Relaxed structures: amorphous C52H48 at 2.288 g/cm³

A learned potential made each cell by melting and quenching, and DFT then relaxed it at 0 K.

A cell of the glass, at a fixed density (78 C and 72 H atoms), relaxed in r2SCAN+rVV10:
150
Lattice="9.0148 0 0 0 9.0148 0 0 0 9.0148" pbc="T T T"
C 0.38 4.408 0.019
C 3.929 7.407 0.007
C 7.088 6.081 0.149
C 8.153 1.842 0.225
C 1.923 5.748 0.284
H 1.946 7.869 0.303
C 8.703 8.211 0.344
C 4.202 8.901 0.334
C 0.581 2.011 0.408
H 6.912 0.184 0.485
C 3.09 0.855 0.726
H 7.029 3.518 0.696
C 4.298 5.026 0.68
H 7.293 5.152 0.672
C 0.428 5.764 0.693
C 3.482 2.363 0.787
C 2.858 4.744 0.851
C 4.65 6.471 0.944
H 6.21 7.883 0.903
H 0.928 1.213 1.015
C 1.003 3.337 0.959
C 2.475 3.464 0.964
C 6.131 6.823 1.09
C 4.869 2.786 1.238
H 4.841 8.864 1.224
H 6.024 0.999 1.32
C 7.35 2.678 1.303
C 6.043 1.996 1.709
C 4.968 4.174 1.695
H 6.002 4.433 1.744
H 0.17 5.749 1.748
C 8.968 8.341 1.798
H 0.977 8.775 1.809
H 4.257 6.622 1.94
C 2.451 0.365 1.968
H 2.671 7.279 2.132
H 8.206 1.219 2.328
C 0.466 3.603 2.339
H 0.172 7.39 2.258
C 8.146 3.373 2.454
C 6.636 6.587 2.489
H 7.678 6.841 2.486
H 1.001 1.881 2.568
H 6.671 5.534 2.623
C 8.13 0.202 2.659
H 4.535 4.318 2.672
C 2.876 8.173 2.698
H 7.075 8.954 2.664
H 6.016 1.864 2.771
H 3.228 2.751 2.829
H 3.093 5.157 2.76
H 1.713 6.192 2.929
H 3.946 8.149 2.895
C 1.778 1.247 2.954
H 4.419 0.981 3.14
C 2.233 5.358 3.365
H 6.393 4.089 3.481
C 7.463 4.103 3.491
C 1.296 4.21 3.467
H 4.634 5.544 3.531
H 5.577 8.137 3.524
C 2.779 2.138 3.601
H 5.056 3.106 3.652
C 5.999 7.156 3.745
H 8.834 7.047 3.878
C 8.703 0.12 4.031
C 1.208 0.373 4.032
H 1.485 7.315 4.005
C 2.105 8.176 4.005
C 4.013 1.369 4.077
H 6.971 1.943 4.101
C 4.957 6.165 4.343
C 2.063 3.193 4.399
C 8.044 4.867 4.445
H 0.053 2.486 4.461
C 4.929 2.471 4.513
C 8.412 7.783 4.557
H 8.253 0.849 4.699
C 0.427 4.531 4.758
C 2.635 5.514 4.84
H 1.398 0.906 4.928
C 6.295 2.014 4.945
C 7.06 7.255 4.856
H 5.073 8.818 5.004
C 4.08 0.22 5.091
C 0.719 3.049 5.108
H 0.832 6.508 5.108
C 3.679 6.61 5.113
C 3.076 8.053 5.147
C 3.013 4.068 5.283
C 7.24 5.797 5.343
H 6.272 1.027 5.401
C 5.797 5.428 5.411
C 1.243 5.617 5.506
H 8.976 7.689 5.465
C 4.36 3.373 5.598
H 7.665 3.492 5.601
H 6.595 7.793 5.689
H 2.582 1.756 5.86
C 6.746 3.055 5.904
H 4.112 0.674 6.07
C 5.628 4.088 6.115
H 5.48 6.102 6.181
H 3.915 6.461 6.174
H 0.613 0.081 6.263
H 2.566 4.03 6.263
H 4.018 2.723 6.383
C 0.697 2.497 6.486
H 8.847 1.858 6.607
C 2.525 8.17 6.593
C 1.939 1.658 6.712
C 7.717 5.662 6.821
H 7.91 8.63 6.83
C 1.5 0.228 6.858
H 6.979 2.633 6.857
H 8.113 4.65 6.899
H 7.299 1.185 6.96
H 5.147 1.958 6.973
C 1.168 5.937 7.026
H 8.781 7.519 6.982
H 3.407 8.525 7.132
H 0.571 3.289 7.199
C 8.793 6.537 7.394
C 2.174 6.975 7.356
C 7.302 0.235 7.452
H 5.865 6.466 7.479
H 2.55 1.992 7.554
C 5.817 4.432 7.646
H 3.756 4.608 7.67
C 5.967 8.69 7.682
H 2.143 4.136 7.771
C 6.555 5.711 7.795
H 1.141 0.121 7.866
C 5.23 1.84 8.031
H 6.009 7.675 7.951
H 6.514 3.711 8.056
C 1.443 4.895 8.072
H 4.376 7.236 8.05
C 5.037 0.42 8.264
H 6.265 2.026 8.251
H 7.92 2.362 8.314
C 4.529 4.292 8.366
H 1.06 1.907 8.476
H 8.449 4.064 8.645
C 4.489 2.832 8.799
C 2.479 7.047 8.788
C 7.792 0.353 8.912
H 2.399 0.82 8.912
C 8.501 6.714 8.922
H 0.648 8.411 8.917

A cell of the glass, at a fixed density (78 C and 72 H atoms), relaxed in r2SCAN+rVV10:
150
Lattice="9.0148 0 0 0 9.0148 0 0 0 9.0148" pbc="T T T"
C 1.151 3.742 0.004
C 7.238 7.269 0.005
C 8.441 8.207 0.111
H 4.903 5.333 0.174
C 4.633 0.124 0.311
H 8.807 1.183 0.388
C 7.935 0.566 0.495
H 1.165 1.783 0.641
H 3.951 3.615 0.622
H 8.807 5.807 0.571
C 0.766 6.283 0.676
H 8.622 2.668 0.886
H 4.824 0.913 1.027
C 1.886 8.539 0.98
C 0.564 7.732 1.097
H 7.007 4.732 1.178
C 5.006 5.341 1.229
C 4.355 7.936 1.18
H 1.658 0.493 1.401
C 6.15 2.82 1.413
C 6.761 7.06 1.381
H 3.241 1.688 1.52
H 2.615 3.702 1.511
C 1.572 3.965 1.474
H 2.548 5.76 1.561
C 6.108 4.368 1.675
H 4.057 5.051 1.682
C 1.527 5.444 1.652
C 5.347 6.784 1.673
C 3.105 7.931 1.702
H 5.211 2.407 1.755
H 7.352 6.246 1.756
C 7.455 0.742 1.931
C 8.521 2.93 1.913
H 8.276 3.988 1.864
H 6.448 0.335 1.997
H 7.041 7.859 2.019
C 7.28 2.191 2.28
C 0.878 3.063 2.543
C 0.285 8.018 2.545
C 3.266 1.879 2.602
H 1.189 5.673 2.643
H 3.706 2.88 2.693
H 5.063 0.675 2.788
C 2.927 7.109 2.82
C 8.319 0.021 2.927
H 1.188 8.414 2.995
H 1.407 0.971 3.145
H 8.173 5.819 3.112
H 0.12 7.127 3.113
C 1.864 1.948 3.159
C 6.208 4.444 3.179
C 5.257 6.73 3.168
H 1.95 7.039 3.181
H 6.996 2.209 3.329
C 4.182 0.922 3.367
C 3.872 6.429 3.448
H 5.415 3.79 3.522
H 7.135 3.988 3.469
H 5.447 7.75 3.493
H 0.158 4.793 3.584
H 3.669 9.006 3.582
H 7.539 7.337 3.71
C 0.597 3.843 3.788
H 2.62 4.24 3.751
C 6.2 5.767 3.882
C 7.609 6.292 3.901
C 8.2 0.156 4.243
H 3.624 5.731 4.215
H 1.581 6.163 4.201
H 4.948 2.543 4.416
H 8.888 3.262 4.355
C 1.899 3.878 4.496
H 7.554 0.942 4.594
C 2.074 2.366 4.628
H 4.187 4.132 4.582
H 6.353 8.329 4.614
C 4.557 1.569 4.662
H 7.18 3.152 4.783
H 3.496 7.355 4.895
H 1.182 2.036 5.144
C 8.175 6.098 5.27
C 1.669 6.286 5.263
C 3.223 1.688 5.37
H 8.389 5.052 5.379
C 5.919 5.664 5.402
H 4.902 7.961 5.444
H 2.225 8.286 5.367
C 8.885 8.475 5.404
H 0.763 0.072 5.473
H 2.913 0.661 5.54
C 5.613 0.947 5.519
C 4.349 4.113 5.642
H 4.972 6.135 5.601
C 2.686 7.336 5.592
C 5.827 8.493 5.554
C 1.992 4.774 5.689
C 0.342 6.889 5.731
H 8.923 1.712 5.824
C 6.879 3.158 5.821
H 8.932 3.847 6.018
C 5.782 4.251 6.044
C 6.536 1.708 6.11
C 6.999 6.382 6.139
H 3.342 2.133 6.347
C 3.288 4.429 6.374
H 1.256 4.505 6.457
C 8.19 3.372 6.622
C 6.755 7.819 6.579
C 8.012 8.685 6.681
H 1.682 8.883 6.705
H 1.702 1.991 6.801
H 4.007 6.378 6.828
C 8.696 1.98 6.861
C 3.363 7.24 6.899
H 4.04 8.078 6.963
C 7.523 1.095 7.07
H 7.126 5.849 7.056
H 5.13 2.4 7.248
C 0.36 6.814 7.299
H 5.308 0.476 7.448
H 3.732 0.604 7.454
C 0.99 1.642 7.533
H 8.093 3.997 7.494
C 5.744 4.384 7.527
H 8.566 6.154 7.525
C 1.209 0.115 7.631
H 5.149 5.254 7.712
C 9.006 8.233 7.737
C 3.181 4.436 7.87
H 6.689 4.625 7.986
C 6.223 7.762 8.014
C 5.253 3.063 8.09
H 5.379 7.077 8.065
C 1.82 4.763 8.217
H 3.708 5.31 8.223
C 2.635 7.202 8.181
C 1.44 6.235 8.278
C 5.758 0.109 8.356
C 3.406 0.626 8.497
C 6.889 1.074 8.532
C 3.845 3.223 8.629
C 2.271 8.657 8.583
C 2.984 2.04 8.717
H 7.254 3.101 8.722
H 7.519 6.28 8.679
C 1.533 2.307 8.778
H 0.076 3.878 8.938
H 3.367 6.853 8.892
C 6.389 2.491 8.956

A cell of the glass, at a fixed density (78 C and 72 H atoms), relaxed in r2SCAN+rVV10:
150
Lattice="9.0148 0 0 0 9.0148 0 0 0 9.0148" pbc="T T T"
C 3.544 7.738 0.037
C 1.97 1.511 0.059
H 2.506 7.99 0.131
H 7.684 1.037 0.177
H 2.789 3.477 0.231
C 7.655 4.9 0.187
H 2.959 5.215 0.238
H 0.67 4.449 0.263
C 7.611 7.437 0.28
C 5.312 0.767 0.376
C 6.111 7.446 0.5
H 4.631 2.744 0.624
C 0.657 8.509 0.739
C 5.382 4.907 0.844
C 8.122 6.15 0.797
C 2.383 2.702 0.86
H 0.188 6.181 0.866
C 6.721 2.71 1.034
H 1.898 6.319 0.96
C 5.336 2.081 1.096
C 2.818 5.777 1.139
C 8.4 8.413 1.078
C 1.458 0.628 1.178
C 6.703 4.221 1.209
C 5.34 6.366 1.234
C 3.877 6.841 1.234
C 5.71 8.664 1.246
H 1.491 3.062 1.325
H 4.627 4.437 1.449
H 3.093 2.399 1.612
H 0.732 1.271 1.653
H 4.779 8.46 1.738
H 7.727 6.127 1.778
H 3.519 0.494 1.873
H 7.19 2.375 1.933
H 0.105 2.72 1.983
H 8.13 1.163 2.131
H 3.192 3.951 2.127
H 1.567 4.477 2.137
C 2.512 0.362 2.224
H 3.686 7.35 2.16
C 7.917 0.126 2.27
C 2.582 4.81 2.251
H 9.01 4.927 2.262
H 5.677 6.463 2.254
H 1.4 6.602 2.481
C 6.476 8.916 2.467
C 5.146 1.938 2.575
H 8.591 6.811 2.554
H 2.391 8.372 2.568
C 6.993 4.522 2.773
C 8.913 2.981 3.015
H 6.716 5.548 2.959
H 6.414 7.971 2.997
H 2.412 1.023 3.075
H 4.281 3.835 3.052
C 8.484 4.424 3.059
H 4.726 5.599 3.103
C 5.767 0.934 3.24
H 8.115 2.329 3.332
H 0.667 8.859 3.302
H 1.969 2.816 3.379
C 4.906 3.093 3.481
C 1.7 6.482 3.51
C 8.47 7.172 3.535
C 8.645 8.629 3.478
C 2.695 5.354 3.63
H 2.181 7.395 3.772
C 1.041 2.806 3.942
C 6.257 3.705 3.869
C 4.071 5.886 3.896
H 7.485 6.93 3.883
H 5.189 7.673 3.867
H 3.558 8.066 3.937
H 6.833 2.808 4.028
H 3.46 1.816 4.233
C 0.467 6.448 4.317
C 4.262 7.322 4.288
C 8.991 5.004 4.396
H 1.653 0.123 4.517
H 1.051 1.878 4.508
C 5.877 0.88 4.647
H 6.21 6.255 4.562
C 4.176 2.536 4.681
H 4.396 5.306 4.735
C 8.224 0.102 4.822
C 2.42 4.35 4.751
H 8.436 1.149 4.888
C 0.998 4.02 4.923
H 8.168 2.662 4.992
H 6.521 7.897 4.97
H 8.161 4.979 5.068
C 6.799 8.911 5.195
C 6.17 4.283 5.307
C 3.236 3.447 5.398
C 1.455 8.627 5.437
C 5.077 1.624 5.471
C 6.263 5.77 5.522
C 0.838 7.232 5.546
H 5.154 4.07 5.624
H 2.311 5.757 5.627
C 4.355 7.397 5.769
H 7.211 6.086 5.95
C 0.07 8.5 5.892
C 8.225 2.88 6.037
H 4.802 8.345 6.038
H 3.222 0.454 6.113
C 0.516 3.617 6.293
C 5.148 6.281 6.333
C 1.893 6.479 6.325
H 6.742 8.991 6.257
C 6.97 3.574 6.377
H 8.256 1.932 6.538
C 2.488 8.764 6.451
C 2.782 2.818 6.617
C 3.086 7.422 6.623
H 6.304 2.848 6.819
H 8.485 5.373 6.846
C 4.892 1.52 6.87
C 1.483 2.807 7.036
H 7.158 4.294 7.142
C 0.274 4.773 7.247
H 7.078 7.315 7.232
H 7.912 0.6 7.264
C 8.604 8.786 7.262
H 2.028 0.124 7.357
C 3.674 2.022 7.36
C 1.478 5.631 7.469
C 4.664 5.945 7.564
H 8.66 6.777 7.591
H 6.005 8.751 7.611
H 2.302 4.964 7.709
C 7.962 7.556 7.816
H 0.403 0.113 7.872
C 5.34 0.523 7.886
H 5.626 4.081 7.873
C 3.697 6.961 7.86
H 6.973 2.084 8.051
C 0.974 2.178 8.172
H 4.022 4.164 8.348
H 1.3 6.243 8.342
C 3.192 1.209 8.373
C 4.949 4.734 8.393
H 7.017 5.192 8.376
H 5.692 7.465 8.533
C 8.848 4.193 8.618
C 4.103 0.179 8.708
C 8.815 2.724 8.658
C 7.557 2.089 8.973
H 0.993 7.863 8.963

A cell of the glass, at a fixed density (78 C and 72 H atoms), relaxed in r2SCAN+rVV10:
150
Lattice="9.0148 0 0 0 9.0148 0 0 0 9.0148" pbc="T T T"
H 6.585 2.557 0.025
C 3.364 6.089 0.057
C 0.274 2.985 0.165
C 2.974 3.822 0.19
H 0.837 5.052 0.185
H 0.093 0.017 0.321
C 7.013 0.226 0.337
H 8.311 2.567 0.41
C 2.737 2.416 0.616
H 6.982 1.236 0.679
C 3.628 7.366 0.713
C 0.318 4.324 0.806
C 5.664 4.616 0.901
H 1.084 1.116 0.971
C 1.282 2.181 0.962
H 3.791 0.298 1.067
C 8.059 4.895 1.095
C 3.263 4.985 1.106
C 6.824 6.902 1.115
H 4.574 7.341 1.229
C 6.883 4.169 1.359
C 8.054 6.209 1.469
H 5.981 6.41 1.545
C 6.766 8.322 1.506
H 2.063 8.604 1.463
H 5.208 1.032 1.564
H 8.056 1.71 1.668
C 1.5 6.582 1.714
C 2.517 7.645 1.694
H 5.74 8.481 1.741
C 4.614 4.886 1.765
C 0.192 6.953 1.79
C 4.195 0.836 1.887
C 3.507 2.158 1.912
H 4.235 2.951 2.029
C 1.043 4.245 2.112
C 2.114 5.269 2.062
H 0.5 0.062 2.158
C 1.215 2.764 2.348
H 5.873 2.822 2.465
C 6.863 3.256 2.548
C 7.808 2.066 2.65
C 8.998 8.225 2.579
C 7.529 8.532 2.789
H 6.09 0.967 2.908
H 0.384 4.633 2.871
C 2.452 2.222 2.952
C 3.129 7.754 3.03
C 4.868 5.464 3.091
C 4.122 8.918 3.071
H 2.202 1.195 3.159
H 5.091 8.481 3.191
C 7.09 0.896 3.291
C 0.136 2.283 3.265
H 0.439 1.275 3.514
C 2.565 5.4 3.5
H 7.459 6.516 3.502
C 3.719 6.355 3.597
H 2.896 4.425 3.833
H 6.006 7.383 3.819
C 7.07 7.485 3.778
H 5.356 1.949 3.936
H 2.703 2.645 3.898
C 6.862 4.008 3.858
C 0.608 7.835 3.909
H 3.923 0.478 3.963
H 4.323 3.43 3.951
C 5.875 5.129 3.981
H 2.076 0.165 4.125
H 1.726 5.682 4.132
H 0.338 6.804 4.128
C 2.07 8.101 4.07
H 8.655 5.135 4.283
C 4.682 2.569 4.471
H 6.367 3.302 4.531
H 1.157 3.655 4.501
C 0.234 3.086 4.552
C 8.187 4.205 4.623
H 0.109 8.411 4.666
C 7.002 0.967 4.786
H 7.41 7.696 4.779
H 5.251 8.754 4.752
C 3.86 6.795 4.984
H 7.892 0.496 5.147
H 0.297 1.146 5.137
H 7.071 1.991 5.105
H 2.747 3.688 5.335
C 2.714 7.625 5.337
C 5.839 0.273 5.45
H 2.36 1.102 5.434
C 5.79 5.488 5.46
C 0.48 2.046 5.683
C 4.265 2.253 5.678
H 1.058 0.005 5.842
H 5.313 4.563 5.812
C 4.858 6.554 5.801
H 3.044 8.491 5.876
H 0.649 5.912 5.963
H 2.054 7.071 5.981
C 1.968 1.823 6.146
C 2.975 2.936 6.083
C 7.86 4.355 6.065
H 7.578 6.469 6.07
H 6.234 8.499 6.077
C 4.902 1.062 6.348
H 7.164 3.562 6.308
C 7.032 5.571 6.354
H 0.399 7.64 6.491
H 4.097 0.371 6.594
H 7.582 2.155 6.66
H 1.956 5.033 6.705
H 7.664 0.125 6.76
C 0.677 8.637 6.752
C 8.604 1.95 6.909
H 4.761 3.553 6.911
C 0.939 5.385 6.871
H 2.983 3.469 7.018
C 0 4.252 7.008
H 3.776 5.171 7.241
C 4.737 7.02 7.218
H 8.154 7.363 7.209
H 3.875 7.654 7.211
C 8.541 0.467 7.285
H 2.619 8.137 7.496
C 2.052 1.216 7.571
C 5.631 1.219 7.639
C 0.068 3.108 7.727
C 5.439 3.596 7.728
H 0.986 6.132 7.653
C 1.784 8.766 7.703
H 3.874 2.195 7.924
C 6.776 5.572 7.901
H 1.194 1.621 8.042
C 4.329 5.753 7.977
C 5.788 7.745 7.988
C 5.984 2.453 8.154
C 5.968 0.053 8.315
H 7.615 4.992 8.279
C 8.14 7.448 8.265
C 3.168 1.608 8.444
C 5.539 4.888 8.388
H 2.208 4.118 8.497
H 3.87 3.742 8.63
H 2.379 6.186 8.617
C 6.814 6.885 8.586
H 3.714 0.723 8.702
H 8.924 6.825 8.655
H 1.526 8.523 8.725
C 8.291 8.896 8.652
H 3.697 8.136 8.984

A cell of the glass, at a fixed density (78 C and 72 H atoms), relaxed in r2SCAN+rVV10:
150
Lattice="9.0148 0 0 0 9.0148 0 0 0 9.0148" pbc="T T T"
H 5.128 8.805 0.085
C 0.346 2.559 0.234
C 3.133 6.31 0.434
H 6.383 4.019 0.614
C 8.891 5.012 0.559
C 4.578 0.504 0.699
H 3.839 4.25 0.652
H 5.058 5.638 0.778
H 2.261 6.809 0.799
H 0.739 5.588 0.893
H 8.483 8.355 0.947
C 3.174 9.003 0.897
C 0.538 8.215 0.993
C 7.197 1.819 1.065
C 3.383 5.105 1.109
C 6.016 5.949 1.137
H 6.858 8.451 1.132
H 2.017 1.684 1.317
C 8.544 1.908 1.309
H 3.371 2.648 1.34
H 0.681 7.194 1.279
H 3.277 8.031 1.346
C 6.591 4.622 1.491
C 8.047 4.612 1.74
C 2.349 0.779 1.798
H 1.237 3.653 1.933
H 4.569 7.194 1.877
C 5.335 0.476 2.057
C 6.146 1.74 2.147
H 8.345 3.644 2.097
C 5.609 7.018 2.122
C 6.31 8.352 2.067
C 1.075 0.071 2.155
H 0.908 5.937 2.198
H 8.135 6.909 2.158
C 5.173 2.837 2.309
C 3.723 2.618 2.381
C 3.124 4.999 2.407
C 0.122 1.277 2.529
H 8.235 5.286 2.532
C 5.705 4.135 2.597
H 4.841 4.795 2.585
H 2.894 7.084 2.708
C 3.189 1.283 2.916
C 1.458 3.529 2.98
C 2.981 3.697 3.076
H 5.578 6.655 3.14
C 4.351 0.386 3.221
C 1.173 5.982 3.233
C 2.662 6.137 3.178
C 8.083 7.204 3.191
C 7.283 8.468 3.209
C 7.992 0.768 3.407
C 6.956 1.829 3.42
H 4.012 8.38 3.375
C 0.964 2.198 3.477
H 7.45 2.786 3.456
C 1.195 8.407 3.487
H 7.499 6.436 3.688
C 0.883 4.64 3.812
C 0.447 7.173 3.808
C 6.266 4.484 3.938
C 2.201 1.468 4.041
H 7.34 4.522 3.958
H 8.851 4.479 3.994
H 6.636 8.442 4.071
H 4.825 0.688 4.151
H 5.91 5.458 4.189
H 6.287 1.786 4.259
H 0.325 2.399 4.337
H 8.429 0.713 4.395
H 4.48 3.214 4.429
C 1.714 0.141 4.465
C 3.454 3.578 4.513
C 3.304 6.047 4.469
H 5.963 3.808 4.713
H 5.157 7.471 4.73
H 1.357 4.571 4.767
H 3.522 6.986 4.937
C 2.765 2.329 5.117
C 3.586 4.922 5.128
C 0.247 6.979 5.277
H 6.779 7.206 5.264
H 7.029 0.357 5.353
H 8.267 3.757 5.435
H 0.032 5.937 5.422
H 8.356 7.502 5.545
H 7.307 2.331 5.598
C 5.756 7.237 5.603
H 5.588 1.238 5.701
H 3.498 1.77 5.685
H 1.934 2.514 5.781
H 3.732 8.57 5.751
C 1.496 8.9 5.899
H 8.417 0.04 6.017
H 7.551 5.685 6.019
H 2.254 6.929 5.981
C 6.312 0.554 6.118
H 0.232 1.549 6.099
C 7.753 3.136 6.144
H 0.991 3.635 6.217
H 1.77 5.199 6.216
C 5.517 5.91 6.177
C 1.336 7.449 6.2
H 5.13 2.722 6.281
C 6.635 5.24 6.342
H 2.289 0.362 6.442
C 0.261 0.525 6.424
C 4.203 5.26 6.434
C 5.617 8.349 6.589
C 4.186 8.711 6.74
H 8.498 2.74 6.809
H 2.871 3.146 6.766
C 1.127 4.541 6.77
H 3.513 5.996 6.822
H 4.12 0.763 6.917
H 6.799 1.043 6.938
C 6.763 3.942 6.935
H 0.156 4.986 6.894
C 5.444 3.255 7.178
H 7.89 7.499 7.375
C 4.348 4.24 7.512
H 6.033 8.056 7.541
C 0.958 7.162 7.647
C 3.067 3.47 7.76
C 8.595 6.804 7.807
C 3.446 8.076 7.814
C 0.204 0.441 7.939
H 7.217 4.118 7.917
H 1.594 6.395 8.017
H 7.684 2.325 8.149
C 1.74 4.221 8.073
H 6.202 6.005 8.103
H 4.751 6.51 8.097
H 8.192 0.366 8.281
C 2.265 1.308 8.306
C 5.612 2.343 8.328
C 0.949 1.592 8.414
H 4.725 4.762 8.378
C 3.829 6.925 8.423
C 3.295 2.206 8.452
H 2.085 5.135 8.521
C 1.058 8.365 8.568
C 2.48 8.887 8.56
C 8.119 6.014 8.745
C 6.857 2.099 8.779
C 4.513 1.754 8.892
H 6.649 7.469 8.873
C 0.606 3.845 8.978
C 6.72 6.396 8.965

A cell of the glass, at a fixed density (78 C and 72 H atoms), relaxed in r2SCAN+rVV10:
150
Lattice="9.0148 0 0 0 9.0148 0 0 0 9.0148" pbc="T T T"
C 7.193 5.98 0.045
H 2.805 8.337 0.004
H 8.691 7.49 0.057
C 1.791 0.984 0.218
H 7.064 1.923 0.264
C 1.654 2.493 0.394
C 8.322 3.593 0.449
H 2.83 0.823 0.46
H 6.387 4.276 0.61
H 1.594 6.342 0.727
H 0 0.061 0.789
H 0.255 5.367 0.823
H 1.396 8.058 0.863
H 5.816 0.301 0.957
C 5.029 1.028 0.974
H 4.409 4.543 1.046
C 1.034 0.03 1.088
C 7.551 2.475 1.069
C 3.597 6.902 1.083
C 3.517 3.955 1.217
H 4.396 6.187 1.152
H 4.168 0.484 1.343
H 7.33 8.777 1.259
C 8.952 4.519 1.406
C 2.328 6.242 1.513
H 5.6 7.552 1.482
C 7.32 6.295 1.551
H 8.128 7.018 1.615
H 3.852 7.686 1.775
C 8.204 1.551 1.95
C 2.498 4.82 1.941
C 5.237 2.12 2.005
C 1.487 2.646 1.952
C 6.485 2.963 2.004
C 7.528 0.294 2.189
C 3.962 2.899 2.183
C 1.178 4.091 2.207
C 6.138 6.972 2.22
C 7.872 5.098 2.29
H 1.902 6.793 2.339
C 1.218 0.343 2.508
H 6.558 0.422 2.647
C 0.467 1.718 2.599
C 2.646 0.646 2.734
C 2.759 2.137 2.658
C 6.707 4.165 2.656
H 8.12 8.651 2.803
H 5.279 1.54 2.942
H 2.944 4.912 2.924
H 0.246 6.503 2.893
H 6.508 7.726 2.89
H 4.19 3.523 3.021
C 5.302 6.138 3.077
H 0.813 8.604 3.173
C 5.686 4.844 3.407
C 8.797 5.636 3.361
C 3.556 8.94 3.489
C 0.75 4.522 3.58
C 4.151 6.466 3.842
H 1.334 7.053 3.913
C 3.352 7.573 3.934
H 7.276 1.674 3.973
C 0.282 2.085 4.081
C 2.699 2.446 4.133
H 7.923 3.632 4.097
H 7.321 7.768 4.141
H 1.575 4.867 4.18
H 6.386 0.1 4.285
C 4.405 0.633 4.344
H 2.617 3.51 4.264
C 8.978 3.509 4.316
C 4.841 4.337 4.419
H 5.986 2.642 4.451
C 8.088 1.425 4.636
H 7.245 5.408 4.649
C 8.174 5.944 4.639
C 2.074 7.41 4.631
H 8.164 0.362 4.731
H 1.708 0.709 4.749
C 3.867 5.308 4.71
C 1.547 1.765 4.758
C 3.96 1.979 4.782
C 5.084 2.99 4.936
H 5.487 7.223 4.871
C 5.63 0.19 5.049
C 7.857 7.32 4.954
H 1.677 8.351 4.968
H 8.751 7.898 5.116
H 0.046 3.672 5.379
H 8.806 5.569 5.422
H 7.819 1.849 5.59
H 6.753 4.016 5.569
C 2.821 5.322 5.622
H 5.976 1.008 5.669
C 2.004 6.461 5.743
C 5.637 7.874 5.711
H 3.704 1.814 5.81
H 1.518 2.049 5.773
H 5.283 3.013 6.002
H 2.735 0.22 6.14
H 0.332 0.628 6.216
C 6.938 7.252 6.185
H 3.635 7.445 6.244
H 3.021 3.332 6.265
H 1.445 4.087 6.49
C 6.965 4.528 6.494
H 8.033 4.543 6.523
C 6.342 5.863 6.508
H 0.685 7.794 6.493
C 2.515 4.238 6.55
H 4.718 0.733 6.724
H 0.889 2.706 6.712
C 1.073 6.811 6.657
C 4.621 7.384 6.68
C 5.058 5.991 6.881
H 7.159 0.786 7.005
H 2.695 1.771 6.957
H 8.249 2.696 6.951
C 2.755 0.7 7.108
C 0.229 0.85 7.271
H 8.984 5.152 7.336
C 0.145 2.338 7.382
C 7.635 7.795 7.352
C 7.862 0.203 7.595
C 4.18 0.497 7.621
H 6.858 2.743 7.638
C 6.522 3.769 7.68
C 0.353 6.09 7.698
C 4.406 5.036 7.826
C 1.53 0.39 7.897
C 5.077 3.747 7.877
C 2.945 4.576 7.947
C 4.546 8.11 7.97
H 1.443 8.338 8.017
H 2.842 6.914 8.106
H 5.849 1.501 8.161
H 0.869 4.017 8.258
C 8.224 6.869 8.316
C 4.312 2.786 8.39
H 2.358 5.355 8.371
H 1.001 5.804 8.502
H 5.526 8.088 8.463
H 7.61 0.397 8.643
C 4.843 1.462 8.57
C 0.461 3.096 8.63
H 4.643 5.534 8.765
H 6.219 6.333 8.764
C 3.43 7.524 8.776
C 3.022 3.362 8.934
C 7.157 4.443 8.883
